Crystal record: BaHgF4 (P4/mmm)

This crystal was derived from CaHgF4 (P4/mmm; itself a constructed crystal) by replacing Ca by Ba.

VASP relaxed the cell in HSE06, with PBE PAW potentials (F, Ba_sv_GW, Hg), a 520 eV cutoff, Gaussian smearing of 0.02 eV, 25% exact exchange screened at 0.2 1/Å, and energies, forces and stresses corrected to twice the k-points along each axis by r2SCAN's change. A copy was also relaxed with r2SCAN (VASP) and the machine-learned potential SevenNet-0.

Computing times, on virtual CPUs of a shared Intel Xeon server
Method | k-points | One run
HSE06 (VASP) | 4×4×3 | 12 min on 2 CPUs
r2SCAN (VASP) | 7×7×5 | 3.4 min on 1 CPU
r2SCAN+D3(BJ) (VASP) | 7×7×5 | 3.1 min on 2 CPUs
HSE12s (VASP) | 4×4×3 | 8.7 min on 2 CPUs
HSE06+BSE (VASP) | 6×6×4 | 7.7 min on 16 CPUs
SevenNet-0 | n/a | under 1 s on 1 CPU
One run is the wall time to compute the 6-atom cell from scratch, at fixed geometry with those k-points, plus any analysis of its bands, orbitals and charges, which differs between methods. Semilocal runs correct the energies, forces and stresses of HSE06 (VASP) for a coarse k-mesh, and a single run's time leaves them out. The time of a method with +BSE in its name includes its semilocal bands and screening, but not the run whose gap it borrows.

A machine-learned potential finds that this structure, once disturbed, distorts and gains at least 44 meV per atom. Spin-orbit coupling is left out of the properties listed below, though the crystal holds Hg. Optical values are for the mean permittivity over polarisations, from direct transitions, broadened by 0.1 eV or more, and lack excitons, local fields and phonons. They have a k-mesh of their own (18×18×14), which can leave them a few per cent off. For HSE06 they come from its own bands, often on a coarser mesh. The onset of absorption is not the band gap. In tests on known crystals, it was typically 23% too low in PBEsol and 8% too low in r2SCAN, but 9% too high with the hybrid HSE06. The HSE06 k-mesh is coarse, which can put its gap about 0.05 eV off.

data_BaHgF4
_symmetry_space_group_name_H-M 'P4/mmm'
_symmetry_Int_Tables_number 123
_cell_length_a 4.141
_cell_length_b 4.141
_cell_length_c 5.944
_cell_angle_alpha 90
_cell_angle_beta 90
_cell_angle_gamma 90
loop_
_atom_site_label
_atom_site_fract_x
_atom_site_fract_y
_atom_site_fract_z
F1 0 0.5 0.2722
Ba1 0 0 0
Hg1 0.5 0.5 0.5

Band gap (eV): HSE06 gives 4.14, r2SCAN gives 2.82
Formation energy (eV/atom): HSE06 gives −2.736, r2SCAN gives −2.863, SevenNet-0 gives −2.573
Volume per atom (Å³): HSE06 gives 16.99, r2SCAN gives 16.87, SevenNet-0 gives 17.84
Onset of strong absorption (10 per μm), in eV: HSE06 gives 5.59, r2SCAN gives 4.32

In HSE06 the gap is indirect; the conduction edge is mainly Hg s. Excitons were added by the Bethe-Salpeter equation (HSE06+BSE, in VASP), on r2SCAN bands moved rigidly to the gap of HSE06. In tests, such excitons' binding energies lay 10 to 90% above those of published calculations. The ions are held still. In a polar crystal their screening weakens the real binding, at times severalfold if it is well under 1 eV. The equation's k-mesh and limited bands can put its refractive index 5% off, or 10% near the absorption edge. HSE06's gap is often 1 to 3 eV too narrow in a wide-gap crystal, and about 1 eV in a thin film, which puts the excitons too low by as much, and an index up to 15% too high. In HSE06+BSE, the lowest direct exciton's binding energy is 1.36 eV and the mean refractive index at 589 nm is 1.76. The binding energy counts from the smallest direct gap, and that exciton is dark or weak.

At 0 K, PBEsol in the program VASP finds it unstable, with imaginary vibration at the zone centre (down to 46i cm⁻¹).